Relaxed structures: Fm-3m Ca(110) on R-3c Ti2O3(01-12)

4 cells of Ca(110) on 3 of Ti2O3(01-12), with [001] along [01-1-1]; the film is strained by −1.9% and −2.8% in the plane and +1.0% along its normal. The learned potential PET-MAD placed the film on the substrate, for up to three pairs of terminations. DFT then relaxed up to 6 Å on each side of the interface, with the rest of the substrate held and the rest of the film rigid, and the same atoms of each slab alone.

The interface (Ca24O72Ti48), relaxed in r2SCAN+rVV10:
144
Lattice="0 5.4497 0 -15.2701 0 0 0 0 38.4" pbc="T T F"
O -11.894 0.834 6.81
O -6.804 0.834 6.81
O -1.713 0.834 6.81
O -11.008 3.56 6.802
O -5.918 3.56 6.802
O -0.828 3.56 6.802
Ti -12.526 2.543 7.37
Ti -7.436 2.543 7.37
Ti -2.346 2.543 7.37
Ti -10.375 5.265 7.375
Ti -5.285 5.265 7.375
Ti -0.195 5.265 7.375
O -14.295 1.378 7.857
O -9.205 1.378 7.857
O -4.115 1.378 7.857
O -13.697 4.102 7.863
O -8.607 4.102 7.863
O -3.517 4.102 7.863
Ti -12.705 0.233 8.592
Ti -7.615 0.233 8.592
Ti -2.525 0.233 8.592
Ti -10.199 2.956 8.585
Ti -5.109 2.956 8.585
Ti -0.019 2.956 8.585
O -11.928 2.046 9.173
O -6.838 2.046 9.173
O -1.748 2.046 9.173
O -10.978 4.769 9.175
O -5.888 4.769 9.175
O -0.798 4.769 9.175
O -13.521 0.141 10.494
O -8.431 0.141 10.494
O -3.341 0.141 10.494
O -14.473 2.864 10.492
O -9.383 2.864 10.492
O -4.293 2.864 10.492
Ti -12.753 1.969 10.993
Ti -7.663 1.969 10.993
Ti -2.573 1.969 10.993
Ti -15.242 4.691 10.993
Ti -10.152 4.691 10.993
Ti -5.062 4.691 10.993
O -11.124 0.87 11.67
O -6.034 0.87 11.67
O -0.944 0.87 11.67
O -11.781 3.595 11.67
O -6.691 3.595 11.67
O -1.601 3.595 11.67
Ti -10.18 2.497 12.373
Ti -5.09 2.497 12.373
Ti 0 2.497 12.373
Ti -12.725 5.222 12.373
Ti -7.635 5.222 12.373
Ti -2.545 5.222 12.373
O -13.526 1.617 12.838
O -8.436 1.617 12.838
O -3.346 1.617 12.838
O -14.469 4.342 12.838
O -9.379 4.342 12.838
O -4.289 4.342 12.838
O -10.981 2.499 14.214
O -5.891 2.499 14.214
O -0.801 2.499 14.214
O -11.924 5.224 14.214
O -6.834 5.224 14.214
O -1.744 5.224 14.214
Ti -12.725 1.619 14.68
Ti -7.635 1.619 14.68
Ti -2.545 1.619 14.68
Ti -10.18 4.344 14.68
Ti -5.09 4.344 14.68
Ti 0 4.344 14.68
O -14.328 0.523 15.375
O -9.238 0.525 15.374
O -4.147 0.528 15.367
O -8.579 3.248 15.375
O -3.49 3.248 15.371
O -13.665 3.25 15.374
Ti -2.539 4.875 16.048
Ti -10.188 2.148 16.069
Ti -5.1 2.151 16.064
Ti 0.001 2.154 16.075
Ti -12.717 4.878 16.071
Ti -7.629 4.879 16.061
O -10.98 3.99 16.546
O -5.893 3.995 16.539
O -11.918 1.253 16.562
O -6.83 1.256 16.562
O -1.737 1.263 16.552
O -0.81 3.98 16.56
O -14.444 2.17 17.902
O -9.369 2.167 17.894
O -4.281 2.198 17.887
O -13.554 4.897 17.901
O -8.464 4.904 17.894
O -3.382 4.923 17.855
Ti -12.755 1.238 18.415
Ti -7.683 1.252 18.409
Ti -2.58 1.298 18.373
Ti -15.239 3.962 18.403
Ti -10.153 3.98 18.391
Ti -5.079 4.01 18.387
O -6.746 2.925 19.028
O -0.891 0.19 19.134
O -11.817 2.903 19.052
O -11.09 0.144 19.217
O -6.018 0.179 19.216
O -1.626 2.892 19.229
Ti -7.668 4.556 19.746
Ti -2.556 4.642 19.674
Ti -15.204 1.839 19.814
Ti -10.213 1.869 19.769
Ti -5.154 1.922 19.773
Ti -12.748 4.526 19.764
O -3.519 0.832 20.199
O -4.154 3.576 20.213
O -13.585 0.824 20.325
O -8.568 0.822 20.291
O -14.352 3.547 20.281
O -9.252 3.521 20.268
Ca -2.634 2.285 21.584
Ca -10.147 4.919 21.743
Ca -4.995 4.952 21.774
Ca -15.129 4.881 21.909
Ca -8.016 2.143 22.078
Ca -12.81 2.069 22.16
Ca -5.047 2.167 24.243
Ca -0.728 2.098 24.312
Ca -10.732 4.849 25.553
Ca -7.052 4.876 25.608
Ca -2.971 4.853 25.606
Ca -14.316 4.835 25.911
Ca -12.616 2.124 27.8
Ca -8.798 2.124 27.8
Ca -4.981 2.124 27.8
Ca -1.163 2.124 27.8
Ca -14.531 4.843 29.744
Ca -10.714 4.843 29.744
Ca -6.896 4.843 29.744
Ca -3.079 4.843 29.744
Ca -12.626 2.118 31.683
Ca -8.808 2.118 31.683
Ca -4.991 2.118 31.683
Ca -1.173 2.118 31.683

The strained slab of Fm-3m Ca(110) alone (Ca24), relaxed in r2SCAN+rVV10:
24
Lattice="0 5.4497 0 -15.2701 0 0 0 0 23.04" pbc="T T F"
Ca -14.411 4.735 6.652
Ca -10.593 4.735 6.657
Ca -6.775 4.735 6.661
Ca -2.957 4.734 6.653
Ca -12.495 2.013 8.58
Ca -8.677 2.011 8.586
Ca -4.858 2.012 8.582
Ca -1.043 2.011 8.579
Ca -14.396 4.742 10.509
Ca -10.578 4.741 10.509
Ca -6.759 4.742 10.514
Ca -2.942 4.742 10.508
Ca -12.487 2.018 12.505
Ca -8.669 2.018 12.505
Ca -4.852 2.018 12.505
Ca -1.034 2.018 12.505
Ca -14.402 4.737 14.45
Ca -10.584 4.737 14.45
Ca -6.767 4.737 14.45
Ca -2.95 4.737 14.45
Ca -12.497 2.012 16.388
Ca -8.679 2.012 16.388
Ca -4.862 2.012 16.388
Ca -1.044 2.012 16.388
